Relaxed structures: P63mc MoN(11-20) on P3221 SiO2(10-10)

1 cell of MoN(11-20) on 2 of SiO2(10-10), with [0001] along [0001]; the film is strained by −1.8% and −4.5% in the plane and +4.0% along its normal. The learned potential PET-MAD placed the film on the substrate, for up to three pairs of terminations. DFT then relaxed up to 6 Å on each side of the interface, with the rest of the substrate held and the rest of the film rigid, and the same atoms of each slab alone.

The interface (40 Mo, 40 N, 60 O and 30 Si atoms), relaxed in r2SCAN+rVV10:
170
Lattice="0 5.3827 0 -9.748 0 0 0 0 50.4" pbc="T T F"
O -5.275 4.505 7.427
O -0.401 4.505 7.427
Si -4.905 3.753 8.678
Si -0.031 3.753 8.678
O -5.613 2.419 9.22
O -0.739 2.419 9.22
O -8.673 4.196 9.774
O -3.799 4.196 9.774
O -7.62 1.178 10.364
O -2.746 1.178 10.364
Si -6.153 1.794 10.61
Si -1.279 1.794 10.61
Si -8.588 5.38 10.886
Si -3.714 5.38 10.886
O -5.193 0.599 11.117
O -0.319 0.599 11.117
O -6.186 2.972 11.713
O -1.312 2.972 11.713
O -8.052 4.76 12.269
O -3.178 4.76 12.269
Si -7.129 3.579 12.873
Si -2.255 3.579 12.873
O -8.072 2.396 13.437
O -3.198 2.396 13.437
O -6.204 4.193 14.038
O -1.33 4.193 14.038
O -5.219 1.19 14.606
O -0.345 1.19 14.606
Si -8.616 1.794 14.832
Si -3.742 1.794 14.832
Si -6.179 0 15.132
Si -1.305 0 15.132
O -7.656 0.604 15.358
O -2.782 0.604 15.358
O -8.641 2.984 15.926
O -3.767 2.984 15.926
O -5.636 4.779 16.524
O -0.762 4.779 16.524
Si -9.575 3.588 17.092
Si -4.701 3.588 17.092
O -5.636 2.398 17.661
O -0.762 2.398 17.661
O -8.641 4.193 18.259
O -3.767 4.193 18.259
O -7.656 1.19 18.827
O -2.782 1.19 18.827
Si -6.179 1.794 19.053
Si -1.305 1.794 19.053
Si -8.616 0 19.353
Si -3.742 0 19.353
O -5.219 0.604 19.579
O -0.345 0.604 19.579
O -6.204 2.984 20.147
O -1.33 2.984 20.147
O -8.073 4.779 20.745
O -3.199 4.779 20.745
Si -7.138 3.588 21.313
Si -2.264 3.588 21.313
O -8.073 2.398 21.882
O -3.199 2.398 21.882
O -6.204 4.193 22.48
O -1.33 4.193 22.48
O -5.219 1.19 23.048
O -0.345 1.19 23.048
Si -8.616 1.794 23.274
Si -3.742 1.794 23.274
Si -6.18 0.006 23.565
Si -1.305 0.002 23.568
O -7.662 0.593 23.767
O -2.785 0.594 23.764
O -8.669 2.96 24.401
O -3.797 2.954 24.414
O -5.631 4.793 24.961
O -0.772 4.769 24.964
Si -9.724 3.472 25.514
Si -4.856 3.487 25.517
O -5.938 2.299 25.768
O -1.018 2.258 25.802
O -2.996 0.737 26.68
O -7.897 0.771 26.725
O -9.016 3.857 26.908
O -4.178 3.873 26.931
Si -6.567 1.623 27.078
Si -1.67 1.561 27.09
Si -8.781 5.234 27.749
Si -3.934 5.284 27.726
O -0.586 0.501 27.836
O -5.464 0.572 27.783
O -2.106 2.54 28.281
O -6.944 2.615 28.278
N -8.069 5.151 29.318
N -3.21 5.248 29.293
Mo -6.434 1.159 29.798
N -4.815 2.505 29.834
N -9.684 2.596 29.815
Mo -1.606 3.906 29.772
Mo -1.449 1.204 29.884
Mo -6.343 3.858 29.902
Mo -8.725 1.158 30.917
Mo -3.836 3.915 30.915
Mo -3.845 1.211 31.169
N -7.109 2.448 31.232
N -2.216 2.613 31.217
Mo -8.721 3.856 31.167
N -5.497 5.244 31.206
N -0.634 5.182 31.199
Mo -1.512 1.174 32.59
N -9.482 2.423 32.598
N -4.608 2.632 32.593
Mo -6.392 3.888 32.584
N -3.065 5.091 32.584
N -7.944 5.356 32.578
Mo -6.194 1.193 32.772
Mo -1.313 3.868 32.772
Mo -3.838 1.164 33.9
Mo -8.711 3.897 33.902
N -2.158 2.45 34.136
N -7.028 2.612 34.14
N -5.475 5.153 34.122
N -0.599 5.293 34.127
Mo -8.658 1.199 34.248
Mo -3.798 3.858 34.246
Mo -6.355 1.161 35.484
Mo -1.502 3.904 35.49
N -4.573 2.372 35.591
N -9.465 2.677 35.59
N -7.893 5.063 35.577
N -3.04 5.379 35.576
Mo -1.264 1.213 35.686
Mo -6.114 3.847 35.679
Mo -8.704 1.161 36.905
Mo -3.827 3.895 36.909
N -7.019 2.459 37.079
N -2.144 2.616 37.074
N -0.602 5.142 37.066
N -5.479 5.298 37.081
Mo -3.779 1.2 37.239
Mo -8.654 3.856 37.233
Mo -1.465 1.157 38.455
N -9.455 2.393 38.548
Mo -6.342 3.902 38.462
N -3.022 5.097 38.524
N -7.899 5.344 38.516
N -4.583 2.666 38.551
Mo -6.17 1.216 38.709
Mo -1.291 3.844 38.705
Mo -3.824 1.168 39.895
Mo -8.694 3.893 39.89
Mo -8.569 1.196 40.079
N -2.102 2.421 40.095
N -6.977 2.639 40.097
Mo -3.695 3.862 40.082
N -5.438 5.11 40.069
N -0.564 5.333 40.062
Mo -1.357 3.883 41.448
N -7.835 5.122 41.444
N -2.96 5.32 41.442
Mo -6.231 1.179 41.454
N -9.456 2.539 41.466
N -4.582 2.518 41.467
Mo -1.325 1.196 41.835
Mo -6.198 3.865 41.834
Mo -8.597 1.15 42.731
Mo -3.724 3.912 42.728
Mo -3.78 1.214 42.815
Mo -8.656 3.849 42.809
N -7.111 2.467 43.004
N -2.231 2.588 43.002
N -0.413 5.162 42.971
N -5.288 5.278 42.972

The strained slab of P63mc MoN(11-20) alone (40 Mo and 40 N atoms), relaxed in r2SCAN+rVV10:
80
Lattice="0 5.3827 0 -9.748 0 0 0 0 26.88" pbc="T T F"
N -4.773 2.483 6.805
N -9.647 2.588 6.806
N -7.838 5.162 6.792
N -2.962 5.288 6.793
Mo -6.286 1.183 6.971
Mo -1.457 1.195 7.048
Mo -6.319 3.877 7.048
Mo -1.406 3.887 6.985
Mo -8.723 1.191 7.918
Mo -3.858 3.886 7.925
Mo -3.857 1.189 8.338
N -7.127 2.466 8.316
N -2.257 2.61 8.318
Mo -8.735 3.887 8.338
N -5.46 5.218 8.312
N -0.58 5.252 8.31
Mo -1.523 1.182 9.689
N -9.513 2.403 9.694
N -4.642 2.671 9.693
Mo -6.396 3.895 9.688
N -3.067 5.092 9.688
N -7.942 5.365 9.687
Mo -6.196 1.202 9.819
Mo -1.313 3.876 9.807
Mo -3.854 1.184 11.007
Mo -8.728 3.893 11.009
N -2.165 2.478 11.228
N -7.037 2.606 11.232
N -5.496 5.165 11.207
N -0.625 5.293 11.211
Mo -8.689 1.202 11.355
Mo -3.823 3.874 11.353
Mo -6.372 1.17 12.586
Mo -1.519 3.913 12.593
N -3.057 0.005 12.678
N -4.59 2.381 12.693
N -9.482 2.686 12.692
N -7.91 5.072 12.679
Mo -1.282 1.222 12.788
Mo -6.132 3.856 12.781
Mo -8.722 1.17 14.007
Mo -3.844 3.904 14.012
N -7.036 2.468 14.181
N -2.162 2.625 14.177
N -0.619 5.151 14.168
N -5.496 5.307 14.183
Mo -3.796 1.209 14.341
Mo -8.671 3.865 14.335
Mo -1.483 1.167 15.557
Mo -6.359 3.911 15.564
N -3.039 5.106 15.626
N -7.916 5.354 15.619
N -9.472 2.402 15.651
N -4.601 2.675 15.653
Mo -6.187 1.225 15.811
Mo -1.308 3.853 15.808
Mo -3.841 1.177 16.997
Mo -8.712 3.902 16.992
Mo -8.586 1.205 17.181
N -2.119 2.43 17.197
N -6.994 2.648 17.2
Mo -3.713 3.871 17.184
N -5.456 5.119 17.172
N -0.581 5.342 17.164
Mo -1.374 3.892 18.55
N -7.852 5.131 18.546
N -2.977 5.329 18.544
Mo -6.249 1.188 18.556
N -9.473 2.549 18.569
N -4.599 2.527 18.569
Mo -1.343 1.205 18.938
Mo -6.215 3.874 18.936
Mo -8.614 1.159 19.833
Mo -3.741 3.921 19.83
Mo -3.797 1.223 19.917
Mo -8.673 3.858 19.911
N -7.128 2.476 20.106
N -2.248 2.597 20.104
N -0.43 5.171 20.074
N -5.305 5.287 20.074

The interface (40 Mo, 40 N, 60 O and 30 Si atoms), relaxed in r2SCAN+rVV10:
170
Lattice="0 5.3827 0 -9.748 0 0 0 0 50.4" pbc="T T F"
O -5.275 4.505 7.264
O -0.401 4.505 7.264
Si -4.905 3.753 8.515
Si -0.031 3.753 8.515
O -5.613 2.419 9.057
O -0.739 2.419 9.057
O -8.673 4.196 9.611
O -3.799 4.196 9.611
O -7.62 1.178 10.201
O -2.746 1.178 10.201
Si -6.153 1.794 10.447
Si -1.279 1.794 10.447
Si -8.588 5.38 10.723
Si -3.714 5.38 10.723
O -5.193 0.599 10.953
O -0.319 0.599 10.953
O -6.186 2.972 11.549
O -1.312 2.972 11.549
O -8.052 4.76 12.106
O -3.178 4.76 12.106
Si -7.129 3.579 12.71
Si -2.255 3.579 12.71
O -8.072 2.396 13.274
O -3.198 2.396 13.274
O -6.204 4.193 13.874
O -1.33 4.193 13.874
O -5.219 1.19 14.443
O -0.345 1.19 14.443
Si -8.616 1.794 14.669
Si -3.742 1.794 14.669
Si -6.179 0 14.969
Si -1.305 0 14.969
O -7.656 0.604 15.195
O -2.782 0.604 15.195
O -8.641 2.984 15.763
O -3.767 2.984 15.763
O -5.636 4.779 16.361
O -0.762 4.779 16.361
Si -9.575 3.588 16.929
Si -4.701 3.588 16.929
O -5.636 2.398 17.497
O -0.762 2.398 17.497
O -8.641 4.193 18.095
O -3.767 4.193 18.095
O -7.656 1.19 18.664
O -2.782 1.19 18.664
Si -6.179 1.794 18.89
Si -1.305 1.794 18.89
Si -8.616 0 19.19
Si -3.742 0 19.19
O -5.219 0.604 19.416
O -0.345 0.604 19.416
O -6.204 2.984 19.984
O -1.33 2.984 19.984
O -8.073 4.779 20.582
O -3.199 4.779 20.582
Si -7.138 3.588 21.15
Si -2.264 3.588 21.15
O -8.073 2.398 21.718
O -3.199 2.398 21.718
O -6.204 4.193 22.316
O -1.33 4.193 22.316
O -5.219 1.19 22.885
O -0.345 1.19 22.885
Si -8.616 1.794 23.111
Si -3.742 1.794 23.111
Si -6.168 0.005 23.404
Si -1.3 0.005 23.401
O -7.651 0.597 23.62
O -2.779 0.596 23.613
O -8.692 2.929 24.254
O -3.823 2.905 24.289
O -5.523 4.837 24.772
O -0.7 4.797 24.771
Si -9.716 3.497 25.365
Si -4.825 3.529 25.396
O -1.062 2.401 25.831
O -6.005 2.512 25.837
O -7.197 0.384 26.725
O -8.922 3.842 26.719
O -2.249 0.351 26.794
O -4.024 3.867 26.765
Si -6.163 1.549 27.12
Si -1.22 1.532 27.184
O -4.722 0.915 27.453
O -9.563 0.868 27.628
Si -8.399 5.097 27.593
Si -3.551 5.185 27.59
O -6.747 2.272 28.474
O -1.876 2.347 28.462
Mo -7.446 3.856 29.688
Mo -2.808 1.004 29.884
Mo -2.557 3.719 29.946
N -4.215 2.437 30.016
N -9.026 2.473 30.046
N -5.944 5.003 29.955
N -1.099 5.17 30.024
Mo -7.554 1.053 30.064
Mo -5.066 0.971 31.141
Mo -0.331 3.744 31.182
N -8.293 4.932 31.324
Mo -0.063 1.057 31.377
N -1.814 2.22 31.35
N -6.676 2.386 31.391
N -3.42 5.078 31.367
Mo -5.051 3.671 31.489
Mo -2.605 3.677 32.63
Mo -7.614 1.02 32.703
N -4.244 2.279 32.817
N -9.157 2.48 32.813
N -0.943 4.969 32.834
N -5.839 5.158 32.811
Mo -7.412 3.717 32.941
Mo -2.595 0.988 32.983
Mo -0.215 1.028 34.161
Mo -5.16 3.682 34.197
N -6.69 2.205 34.283
N -1.8 2.47 34.293
N -3.372 4.895 34.29
N -8.24 5.154 34.314
Mo -4.91 0.985 34.393
Mo -0.079 3.712 34.44
Mo -2.604 1.029 35.599
Mo -7.475 3.677 35.603
N -9.127 2.274 35.774
N -4.25 2.431 35.76
N -5.792 4.956 35.768
N -0.919 5.113 35.773
Mo -7.426 0.99 35.933
Mo -2.554 3.717 35.927
Mo -5.129 1.029 37.158
N -1.814 2.194 37.249
Mo -0.276 3.669 37.164
N -6.666 2.51 37.251
N -8.239 4.895 37.263
N -3.347 5.201 37.264
Mo -0.038 0.977 37.36
Mo -4.888 3.726 37.353
Mo -7.477 1.027 38.597
Mo -2.599 3.679 38.601
N -4.232 2.28 38.719
N -9.107 2.426 38.721
N -0.91 4.973 38.744
N -5.779 5.11 38.737
Mo -2.541 0.989 38.92
Mo -7.414 3.717 38.918
Mo -0.206 1.021 40.136
Mo -5.08 3.684 40.138
Mo -4.887 0.991 40.242
N -6.65 2.213 40.244
N -1.774 2.492 40.25
Mo -0.012 3.714 40.245
N -3.321 4.904 40.266
N -8.194 5.183 40.267
Mo -2.55 1.01 41.605
N -9.04 2.275 41.634
N -4.165 2.429 41.635
Mo -7.425 3.693 41.601
N -0.928 5.025 41.65
N -5.804 5.066 41.648
Mo -7.42 1 42.026
Mo -2.545 3.704 42.025
Mo -4.945 1.043 42.924
Mo -0.075 3.658 42.923
Mo -0.121 0.971 42.974
Mo -4.998 3.73 42.967
N -1.633 2.286 43.148
N -6.507 2.42 43.15
N -8.317 4.974 43.169
N -3.446 5.118 43.171

The strained slab of P63mc MoN(11-20) alone (40 Mo and 40 N atoms), relaxed in r2SCAN+rVV10:
80
Lattice="0 5.3827 0 -9.748 0 0 0 0 26.88" pbc="T T F"
N -9.003 2.224 6.793
N -4.128 2.312 6.795
N -5.925 4.928 6.789
N -1.048 4.991 6.786
Mo -2.493 0.916 6.938
Mo -7.382 3.622 6.938
Mo -7.548 0.92 7.09
Mo -2.682 3.618 7.087
Mo -5.039 0.942 7.915
Mo -0.158 3.603 7.914
N -6.641 2.285 8.332
N -1.767 2.265 8.33
N -8.288 4.825 8.343
N -3.413 5.104 8.338
Mo -0.145 0.923 8.355
Mo -5.015 3.621 8.354
Mo -7.54 0.936 9.668
N -4.247 2.158 9.701
N -9.122 2.382 9.702
Mo -2.67 3.608 9.667
N -0.946 4.851 9.714
N -5.822 5.071 9.714
Mo -2.539 0.907 9.888
Mo -7.418 3.636 9.891
Mo -0.206 0.945 11.068
Mo -5.08 3.595 11.063
N -6.653 2.145 11.227
N -1.776 2.4 11.225
N -3.338 4.847 11.249
Mo -4.912 0.907 11.344
Mo -0.029 3.634 11.344
N -8.211 5.082 11.253
Mo -2.579 0.949 12.535
Mo -7.449 3.598 12.539
N -9.101 2.195 12.71
N -4.224 2.351 12.696
N -5.767 4.877 12.704
N -0.893 5.034 12.709
Mo -7.401 0.91 12.869
Mo -2.528 3.637 12.863
Mo -5.103 0.949 14.094
Mo -0.25 3.589 14.1
N -1.788 2.114 14.185
N -6.641 2.43 14.187
N -8.213 4.816 14.199
N -3.321 5.121 14.2
Mo -0.013 0.897 14.296
Mo -4.863 3.646 14.289
Mo -7.451 0.947 15.533
Mo -2.574 3.599 15.537
N -4.206 2.2 15.655
N -9.082 2.346 15.657
N -0.884 4.893 15.68
N -5.754 5.03 15.673
Mo -2.515 0.91 15.856
Mo -7.389 3.637 15.854
Mo -0.18 0.941 17.072
Mo -5.055 3.604 17.074
Mo -4.862 0.911 17.178
N -6.624 2.133 17.18
N -1.749 2.412 17.186
Mo -9.735 3.635 17.181
N -3.296 4.824 17.202
N -8.169 5.103 17.203
Mo -2.525 0.93 18.541
Mo -7.399 3.614 18.537
N -9.014 2.195 18.57
N -4.139 2.349 18.571
N -0.903 4.945 18.586
N -5.778 4.986 18.584
Mo -7.395 0.92 18.962
Mo -2.519 3.624 18.961
Mo -0.096 0.891 19.91
Mo -4.92 0.963 19.86
Mo -0.049 3.578 19.859
Mo -4.972 3.65 19.903
N -1.607 2.206 20.084
N -6.481 2.34 20.087
N -8.292 4.894 20.105
N -3.42 5.038 20.107

The interface (40 Mo, 40 N, 60 O and 30 Si atoms), relaxed in r2SCAN+rVV10:
170
Lattice="0 5.3827 0 -9.748 0 0 0 0 48" pbc="T T F"
O -8.764 3.945 6.556
O -3.89 3.945 6.556
O -6.995 0.761 6.794
O -2.122 0.761 6.794
Si -8.28 5.165 7.345
Si -3.406 5.165 7.345
Si -5.91 1.584 7.563
Si -1.036 1.584 7.563
O -9.342 1.032 7.652
O -4.468 1.032 7.652
O -6.19 2.802 8.507
O -1.316 2.802 8.507
O -7.778 4.863 8.909
O -2.904 4.863 8.909
Si -7.112 3.586 9.605
Si -2.238 3.586 9.605
O -8.122 2.469 10.18
O -3.248 2.469 10.18
O -6.176 4.16 10.791
O -1.302 4.16 10.791
O -5.216 1.18 11.314
O -0.342 1.18 11.314
Si -8.619 1.802 11.559
Si -3.745 1.802 11.559
Si -6.179 0 11.86
Si -1.305 0 11.86
O -7.656 0.604 12.086
O -2.782 0.604 12.086
O -8.641 2.984 12.654
O -3.767 2.984 12.654
O -5.636 4.779 13.252
O -0.762 4.779 13.252
Si -9.575 3.588 13.82
Si -4.701 3.588 13.82
O -5.636 2.398 14.389
O -0.762 2.398 14.389
O -8.641 4.193 14.987
O -3.767 4.193 14.987
O -7.656 1.19 15.555
O -2.782 1.19 15.555
Si -6.179 1.794 15.781
Si -1.305 1.794 15.781
Si -8.616 0 16.081
Si -3.742 0 16.081
O -5.219 0.604 16.307
O -0.345 0.604 16.307
O -6.204 2.984 16.875
O -1.33 2.984 16.875
O -8.073 4.779 17.473
O -3.199 4.779 17.473
Si -7.138 3.588 18.041
Si -2.264 3.588 18.041
O -8.073 2.398 18.61
O -3.199 2.398 18.61
O -6.204 4.193 19.208
O -1.33 4.193 19.208
O -5.219 1.19 19.776
O -0.345 1.19 19.776
Si -8.616 1.794 20.002
Si -3.742 1.794 20.002
Si -6.179 0 20.302
Si -1.305 0 20.302
O -7.656 0.604 20.528
O -2.782 0.604 20.528
O -8.641 2.984 21.096
O -3.767 2.984 21.096
O -5.596 4.803 21.691
O -0.718 4.81 21.691
Si -9.586 3.579 22.255
Si -4.715 3.574 22.263
O -0.83 2.464 22.834
O -5.701 2.467 22.869
O -2.697 0.972 23.532
O -8.683 4.068 23.491
O -3.829 4.053 23.514
O -7.564 1.023 23.573
Si -1.376 1.681 24.122
Si -6.234 1.707 24.18
Si -8.518 0.018 24.376
Si -3.636 5.381 24.397
O -5.062 0.705 24.728
O -0.21 0.69 24.683
O -1.9 2.547 25.373
O -6.725 2.573 25.461
O -7.667 5.008 25.695
O -2.754 4.973 25.699
Si -2.681 3.498 26.411
Si -7.547 3.572 26.447
O -9.105 3.23 26.791
O -4.258 3.291 26.77
N -1.839 3.359 27.907
N -6.696 3.574 27.945
N -8.393 0.669 28.24
N -3.506 0.757 28.23
Mo -5.143 2.097 28.205
Mo -0.242 4.689 28.244
Mo -0.089 2.02 28.348
Mo -4.915 4.784 28.359
Mo -7.365 2.063 29.367
Mo -2.502 4.732 29.399
Mo -2.503 2.037 29.619
N -4.194 3.299 29.617
N -9.064 3.453 29.611
N -0.911 0.63 29.682
N -5.789 0.766 29.665
Mo -7.423 4.771 29.656
Mo -0.191 2.083 30.993
N -6.637 3.279 31.025
N -1.761 3.524 31.036
Mo -5.05 4.711 30.974
N -3.306 0.622 31.05
N -8.178 0.825 31.062
Mo -4.926 2.026 31.221
Mo -0.028 4.772 31.211
Mo -2.572 2.081 32.375
Mo -7.446 4.722 32.382
N -5.706 0.576 32.576
N -0.838 0.826 32.571
N -9.017 3.274 32.559
N -4.151 3.522 32.556
Mo -7.272 2.032 32.676
Mo -2.422 4.77 32.684
Mo -4.952 2.075 33.863
Mo -0.081 4.723 33.858
N -8.144 0.639 34.032
N -3.269 0.796 34.028
N -1.726 3.321 34.02
N -6.603 3.478 34.034
Mo -0.031 2.036 34.187
Mo -4.903 4.762 34.192
Mo -7.501 2.083 35.424
Mo -2.606 4.723 35.417
N -0.824 0.551 35.524
N -5.715 0.857 35.523
N -4.143 3.242 35.51
N -9.038 3.559 35.509
Mo -2.365 2.026 35.613
Mo -7.263 4.775 35.619
Mo -0.076 2.073 36.861
Mo -4.953 4.725 36.857
N -3.256 0.642 36.997
N -8.135 0.779 37.003
N -6.584 3.326 36.981
N -1.709 3.473 36.978
Mo -4.891 2.035 37.177
Mo -0.017 4.763 37.179
Mo -2.557 2.068 38.397
Mo -7.431 4.731 38.395
N -5.671 0.569 38.527
N -0.798 0.849 38.526
Mo -7.237 2.038 38.505
N -8.999 3.26 38.51
N -4.127 3.539 38.504
Mo -2.364 4.761 38.502
N -8.153 0.727 39.909
N -3.281 0.686 39.908
Mo -4.902 2.059 39.861
N -1.642 3.323 39.894
N -6.516 3.478 39.893
Mo -0.027 4.742 39.864
Mo -0.022 2.048 40.284
Mo -4.897 4.752 40.285
Mo -2.475 2.022 41.227
Mo -7.299 2.094 41.182
Mo -2.422 4.709 41.184
Mo -7.346 4.782 41.233
N -0.923 0.634 41.43
N -5.794 0.779 41.429
N -3.983 3.332 41.41
N -8.858 3.466 41.407
